Relaxed surfaces of InVTe2O8 (P21/c)

Miller indices refer to the conventional cell with roughly a = 7.9 Å, b = 5.1 Å, c = 17.9 Å, beta = 111.8°. A slab's termination, or an adsorbate's site, needn't be the most stable one. Unless it was free, the lattice is the bulk crystal's, which may come from another functional.

A (100) slab (8 In, 64 O, 16 Te and 8 V atoms), relaxed in r2SCAN+rVV10:
96
Lattice="5.1219 0 0 0 17.8937 0 0 0 28.3894" pbc="T T F"
O 3.294 6.163 7.35
O 4.389 15.109 7.35
O 2.258 2.11 7.966
Te 1.402 3.923 8.011
O 4.796 8.442 8.047
O 0.303 11.056 7.966
Te 1.159 12.87 8.011
O 2.887 17.388 8.047
O 4.945 3.106 8.529
V 4.174 6.807 8.52
O 2.738 12.053 8.529
V 3.509 15.754 8.52
O 0.466 5.758 8.792
O 2.095 14.704 8.792
Te 1.792 0.638 9.114
Te 0.769 9.585 9.114
O 2.288 4.163 9.689
O 0.273 13.109 9.689
O 3.206 6.967 9.921
O 4.477 15.913 9.921
O 3.175 1.108 10.324
O 4.508 10.055 10.324
In 4.041 3.061 10.383
In 3.642 12.008 10.383
In 1.49 5.913 10.716
In 1.071 14.86 10.716
O 0.611 7.862 10.812
O 1.95 16.809 10.812
O 0.626 2.009 11.212
O 1.935 10.956 11.212
O 4.852 4.792 11.405
O 2.831 13.739 11.405
Te 4.356 8.331 12.036
Te 3.327 17.278 12.036
O 2.97 3.213 12.307
O 4.713 12.16 12.307
V 1.567 2.165 12.62
O 2.442 5.895 12.553
V 0.994 11.111 12.62
O 0.119 14.842 12.553
O 2.146 0.512 13.058
Te 3.967 4.978 13.111
O 0.415 9.459 13.058
Te 3.715 13.925 13.111
O 4.856 6.846 13.162
O 2.827 15.793 13.162
O 0.665 2.822 13.789
O 1.896 11.768 13.789
O 4.457 0.113 14.6
O 3.226 9.06 14.6
O 2.295 5.036 15.228
O 0.266 13.982 15.228
O 2.976 2.423 15.331
Te 1.406 6.904 15.278
O 4.707 11.369 15.331
Te 1.154 15.851 15.278
V 3.555 0.771 15.77
O 5.003 5.986 15.836
V 4.128 9.717 15.77
O 2.68 14.933 15.836
O 0.409 8.669 16.082
O 2.152 17.616 16.082
Te 1.795 3.551 16.354
Te 0.766 12.497 16.354
O 2.291 7.09 16.984
O 0.27 16.037 16.984
O 4.496 0.926 17.178
O 3.187 9.873 17.178
O 3.172 4.02 17.578
O 4.511 12.967 17.578
In 4.051 5.969 17.673
In 3.632 14.915 17.673
In 1.48 8.821 18.006
In 1.081 17.768 18.006
O 1.947 1.827 18.066
O 0.614 10.774 18.066
O 0.645 4.915 18.469
O 1.916 13.862 18.469
O 4.849 7.719 18.701
O 2.834 16.666 18.701
Te 3.33 2.297 19.275
Te 4.353 11.244 19.275
O 3.027 6.124 19.598
O 4.656 15.071 19.598
V 1.613 5.075 19.869
O 2.384 8.776 19.86
V 0.948 14.022 19.869
O 0.177 17.722 19.86
O 2.235 3.44 20.343
O 0.326 12.387 20.343
O 2.864 0.825 20.423
Te 3.963 7.959 20.378
O 4.819 9.772 20.423
Te 3.72 16.906 20.378
O 0.733 5.719 21.039
O 1.828 14.666 21.039

A (100) slab (12 In, 96 O, 24 Te and 12 V atoms), relaxed in r2SCAN+rVV10 with the first 52 atoms held:
144
Lattice="5.1219 0 0 0 17.8937 0 0 0 35.6498" pbc="T T F"
O 0.644 2.814 13.849
O 1.917 11.761 13.849
O 4.478 0.121 14.54
O 3.205 9.067 14.54
O 2.26 5.031 15.217
O 0.3 13.978 15.217
O 2.994 2.433 15.325
Te 1.353 6.904 15.265
O 4.689 11.38 15.325
Te 1.208 15.851 15.265
V 3.6 0.776 15.735
V 4.083 9.722 15.735
O 4.967 5.966 15.835
O 2.716 14.913 15.835
O 0.352 8.659 16.063
O 2.209 17.606 16.063
Te 1.79 3.532 16.337
Te 0.771 12.479 16.337
O 2.234 7.093 16.973
O 0.327 16.04 16.973
O 4.571 0.929 17.11
O 3.112 9.876 17.11
O 3.122 4.053 17.59
O 4.56 13 17.59
In 3.987 5.995 17.657
In 3.696 14.942 17.657
In 1.426 8.822 17.993
In 1.135 17.769 17.993
O 1.999 1.817 18.059
O 0.561 10.764 18.059
O 0.551 4.941 18.54
O 2.01 13.888 18.54
O 4.795 7.724 18.677
O 2.888 16.671 18.677
Te 3.332 2.338 19.313
Te 4.351 11.285 19.313
O 2.913 6.158 19.587
O 4.77 15.105 19.587
O 2.406 8.851 19.814
O 0.155 17.798 19.814
V 1.522 5.095 19.915
V 1.039 14.041 19.915
O 2.128 3.437 20.325
O 0.433 12.384 20.325
O 2.861 0.839 20.433
Te 3.914 7.913 20.384
O 4.821 9.786 20.433
Te 3.769 16.86 20.384
O 0.644 5.749 21.109
O 1.917 14.696 21.109
O 4.478 3.056 21.801
O 3.205 12.003 21.801
O 3.281 6.177 7.365
O 4.402 15.124 7.365
O 2.25 2.111 7.98
Te 1.388 3.92 8.033
O 0.311 11.058 7.98
Te 1.173 12.867 8.033
O 4.79 8.446 8.066
O 2.892 17.393 8.066
V 4.159 6.813 8.54
V 3.524 15.76 8.54
O 4.938 3.097 8.561
O 2.745 12.044 8.561
O 0.444 5.754 8.813
O 2.117 14.701 8.813
Te 1.792 0.637 9.131
Te 0.769 9.584 9.131
O 2.274 4.167 9.708
O 0.286 13.114 9.708
O 3.185 6.974 9.935
O 4.497 15.921 9.935
O 3.165 1.121 10.343
O 4.518 10.068 10.343
In 4.025 3.07 10.411
In 3.658 12.017 10.411
In 1.469 5.919 10.734
In 1.092 14.866 10.734
O 0.595 7.868 10.828
O 1.966 16.814 10.828
O 0.599 2.015 11.263
O 1.962 10.962 11.263
O 4.832 4.797 11.43
O 2.851 13.744 11.43
Te 4.344 8.348 12.056
Te 3.339 17.295 12.056
O 2.939 3.226 12.334
O 4.744 12.173 12.334
O 2.422 5.909 12.567
O 0.139 14.856 12.567
V 1.544 2.17 12.664
V 1.017 11.116 12.664
O 2.143 0.519 13.075
Te 3.939 4.983 13.134
O 0.418 9.466 13.075
Te 3.744 13.93 13.134
O 4.834 6.857 13.179
O 2.849 15.804 13.179
Te 1.183 0.887 22.516
O 2.273 7.96 22.471
Te 1.378 9.834 22.516
O 0.288 16.907 22.471
O 2.979 5.351 22.575
O 4.704 14.298 22.575
V 3.578 3.701 22.986
V 4.105 12.647 22.986
O 4.983 8.908 23.082
O 2.699 17.854 23.082
O 2.183 2.644 23.316
O 0.378 11.591 23.316
Te 1.783 6.469 23.594
Te 0.778 15.416 23.594
O 0.29 1.073 24.22
O 2.271 10.02 24.22
O 4.523 3.855 24.387
O 3.159 12.802 24.387
O 3.156 6.949 24.821
O 4.527 15.896 24.821
In 4.03 8.898 24.916
In 3.653 17.845 24.916
In 1.097 2.8 25.239
In 1.464 11.747 25.239
O 1.957 4.749 25.307
O 0.604 13.696 25.307
O 0.625 7.843 25.714
O 1.936 16.79 25.714
O 2.847 1.703 25.942
O 4.835 10.65 25.942
Te 3.33 5.233 26.519
Te 4.353 14.18 26.519
O 4.678 0.116 26.837
O 3.004 9.063 26.837
O 0.184 2.773 27.089
V 1.598 8.004 27.11
O 2.377 11.719 27.089
V 0.963 16.951 27.11
Te 3.734 1.95 27.617
O 2.23 6.371 27.584
Te 3.949 10.897 27.617
O 0.331 15.317 27.584
O 2.872 3.759 27.67
O 4.811 12.706 27.67
O 0.72 8.64 28.285
O 1.841 17.587 28.285

A (100) slab (4 In, 32 O, 8 Te and 4 V atoms), relaxed in RPBE:
48
Lattice="5.1219 0 0 0 17.8937 0 0 0 21.2013" pbc="T T F"
O 3.35 6.015 7.111
O 4.333 14.962 7.111
O 2.358 2.113 7.658
O 0.203 11.06 7.658
O 4.797 8.387 7.789
O 2.886 17.334 7.789
Te 1.436 3.927 7.95
Te 1.125 12.874 7.95
V 4.156 6.751 8.316
V 3.526 15.698 8.316
O 5.094 2.95 8.62
O 2.589 11.897 8.62
O 0.447 5.727 8.778
O 2.114 14.674 8.778
Te 1.907 0.692 8.9
Te 0.654 9.639 8.9
O 2.379 4.145 9.637
O 0.181 13.092 9.637
O 3.16 6.982 9.677
O 4.522 15.929 9.677
O 3.257 1.093 10.168
O 4.426 10.04 10.168
In 4.12 3.028 10.495
In 3.562 11.975 10.495
In 1.559 5.919 10.706
In 1.001 14.866 10.706
O 0.696 7.854 11.034
O 1.865 16.801 11.034
O 0.599 1.965 11.524
O 1.962 10.912 11.524
O 4.94 4.802 11.564
O 2.742 13.749 11.564
Te 4.468 8.255 12.301
Te 3.215 17.202 12.301
O 3.008 3.22 12.423
O 4.675 12.166 12.423
O 2.533 5.997 12.581
O 0.028 14.944 12.581
V 1.595 2.196 12.885
V 0.966 11.142 12.885
Te 3.997 5.02 13.252
Te 3.686 13.967 13.252
O 2.236 0.56 13.412
O 0.325 9.506 13.412
O 4.919 6.834 13.544
O 2.764 15.78 13.544
O 0.789 2.932 14.09
O 1.772 11.879 14.09

A (100) slab with H added as an adsorbate (1 H, 4 In, 32 O, 8 Te and 4 V atoms, net moment 1 μB), relaxed in RPBE with the first 24 atoms held:
49
Lattice="5.1219 0 0 0 17.8937 0 0 0 21.2013" pbc="T T F"
O 3.35 6.015 5.861
O 4.333 14.962 5.861
O 2.358 2.113 6.408
O 0.203 11.06 6.408
O 4.797 8.387 6.539
O 2.886 17.334 6.539
Te 1.436 3.927 6.7
Te 1.125 12.874 6.7
V 4.156 6.751 7.066
V 3.526 15.698 7.066
O 5.094 2.95 7.37
O 2.589 11.897 7.37
O 0.447 5.727 7.528
O 2.114 14.674 7.528
Te 1.907 0.692 7.65
Te 0.654 9.639 7.65
O 2.379 4.145 8.387
O 3.16 6.982 8.427
O 0.181 13.092 8.387
O 4.522 15.929 8.427
O 3.257 1.093 8.918
O 4.426 10.04 8.918
In 4.12 3.028 9.245
In 3.562 11.975 9.245
In 1.545 5.918 9.456
In 0.992 14.871 9.461
O 0.693 7.865 9.76
O 1.885 16.784 9.799
O 0.609 1.986 10.272
O 4.898 4.825 10.294
O 2.118 10.78 10.378
O 2.635 13.682 10.384
Te 4.383 8.24 10.955
O 4.73 12.27 11.128
Te 3.185 17.192 11.115
O 3.029 3.186 11.194
O 5.029 15.048 11.274
O 2.465 5.942 11.354
V 1.588 2.201 11.647
V 0.937 11.101 11.562
Te 3.978 5.022 11.996
Te 3.667 13.971 12.01
O 0.114 9.554 12.111
O 2.163 0.55 12.197
O 4.853 6.863 12.25
O 2.69 15.765 12.335
O 0.786 2.971 12.836
O 1.759 11.879 13.032
H 2.122 11.275 13.703

A (100) slab with H added as an adsorbate (1 H, 4 In, 32 O, 8 Te and 4 V atoms), relaxed in RPBE with the first 24 atoms held:
49
Lattice="5.1219 0 0 0 17.8937 0 0 0 21.2013" pbc="T T F"
O 3.35 6.015 5.861
O 4.333 14.962 5.861
O 2.358 2.113 6.408
O 0.203 11.06 6.408
O 4.797 8.387 6.539
O 2.886 17.334 6.539
Te 1.436 3.927 6.7
Te 1.125 12.874 6.7
V 4.156 6.751 7.066
V 3.526 15.698 7.066
O 5.094 2.95 7.37
O 2.589 11.897 7.37
O 0.447 5.727 7.528
O 2.114 14.674 7.528
Te 1.907 0.692 7.65
Te 0.654 9.639 7.65
O 2.379 4.145 8.387
O 3.16 6.982 8.427
O 0.181 13.092 8.387
O 4.522 15.929 8.427
O 3.257 1.093 8.918
O 4.426 10.04 8.918
In 4.12 3.028 9.245
In 3.562 11.975 9.245
In 1.006 14.87 9.435
In 1.567 5.935 9.463
O 0.699 7.864 9.816
O 1.827 16.846 9.754
O 0.531 1.917 10.275
O 4.996 4.781 10.337
O 2.021 10.91 10.299
O 2.85 13.793 10.329
Te 3.296 17.355 10.833
O 2.969 3.299 11.123
Te 4.508 8.256 11.126
O 4.699 12.159 11.227
O 2.618 6.084 11.295
O 0.144 14.919 11.416
V 1.557 2.253 11.611
V 1.094 11.135 11.71
O 2.336 0.638 12.032
Te 4.009 5.022 12.001
Te 3.834 13.787 11.996
O 0.441 9.503 12.216
O 4.978 6.817 12.34
H 1.821 15.835 12.284
O 2.804 15.92 12.27
O 0.785 2.966 12.859
O 1.908 11.987 12.86
